Relaxed surfaces of MgTe (P42/mnm)

Miller indices refer to the conventional cell with roughly a = 7.9 Å, c = 4.5 Å. A slab's termination, or an adsorbate's site, needn't be the most stable one. Unless it was free, the lattice is the bulk crystal's, which may come from another functional.

A (100) slab (8 Mg and 8 Te atoms), relaxed in r2SCAN with the first 8 atoms held:
16
Lattice="4.6397 0 0 0 7.7942 0 0 0 27.2657" pbc="T T F"
Mg 2.32 5.218 11.057
Te 2.32 2.407 11.226
Te 0 6.304 12.142
Mg 0 1.321 12.311
Mg 0 6.473 14.954
Te 0 1.491 15.123
Te 2.32 5.388 16.039
Mg 2.32 2.576 16.209
Te 0 1.686 7.174
Mg 0 6.944 8.01
Te 2.32 5.475 8.253
Mg 2.32 2.568 8.384
Mg 2.32 5.226 18.881
Te 2.32 2.319 19.012
Mg 0 0.85 19.256
Te 0 6.108 20.091

A (201) slab (16 Mg and 16 Te atoms), relaxed in r2SCAN with the first 12 atoms held:
32
Lattice="7.7942 0 0 0 12.1185 0 0 0 25.5552" pbc="T T F"
Mg 1.321 6.256 10.805
Te 6.304 6.147 10.935
Te 1.491 11.617 11.636
Mg 6.473 11.508 11.766
Mg 2.576 1.973 12.297
Te 5.388 1.864 12.427
Te 2.407 7.334 13.128
Mg 5.218 7.225 13.258
Mg 1.321 9.808 13.789
Te 6.304 9.7 13.919
Te 1.491 3.051 14.62
Mg 6.473 2.942 14.75
Te 2.256 0.078 7.098
Te 6.285 2.824 7.798
Mg 4.807 0.575 7.864
Mg 1.023 2.059 8.456
Te 1.632 7.878 8.547
Mg 6.86 8.216 9.202
Mg 2.449 10.405 9.24
Te 5.337 10.464 9.453
Te 2.402 3.753 10.145
Mg 5.245 3.638 10.217
Mg 2.549 5.56 15.338
Te 5.392 5.445 15.411
Te 2.457 10.853 16.102
Mg 5.345 10.912 16.315
Mg 0.934 0.982 16.353
Te 6.163 1.32 17.008
Mg 6.771 7.139 17.099
Mg 2.988 8.623 17.691
Te 1.509 6.374 17.757
Te 5.538 9.12 18.457

A (111) slab (12 Mg and 12 Te atoms), relaxed in r2SCAN with the first 10 atoms held:
24
Lattice="9.0707 0 0 2.3733 8.7547 0 0 0 24.9683" pbc="T T F"
Mg 7.724 1.323 10.709
Mg 3.297 7.109 10.709
Mg 3.189 2.439 11.281
Te 1.07 0.818 12.067
Te 5.605 1.634 12.484
Te 3.043 4.982 12.484
Te 7.579 5.798 12.901
Mg 5.46 4.177 13.688
Mg 9.995 5.293 14.259
Mg 7.724 8.262 14.259
Te 3.554 2.31 8.511
Mg 5.718 3.914 8.579
Te 8.307 3.314 8.883
Mg 7.245 8.734 8.897
Te 5.423 6.648 8.957
Te 9.789 7.676 9.223
Mg 7.999 5.721 10.173
Mg 0.649 0.895 14.795
Te 10.303 7.694 15.745
Te 5.598 8.723 16.012
Te 9.412 3.302 16.085
Mg 3.776 6.637 16.072
Mg 2.931 2.702 16.39
Te 5.094 4.306 16.458
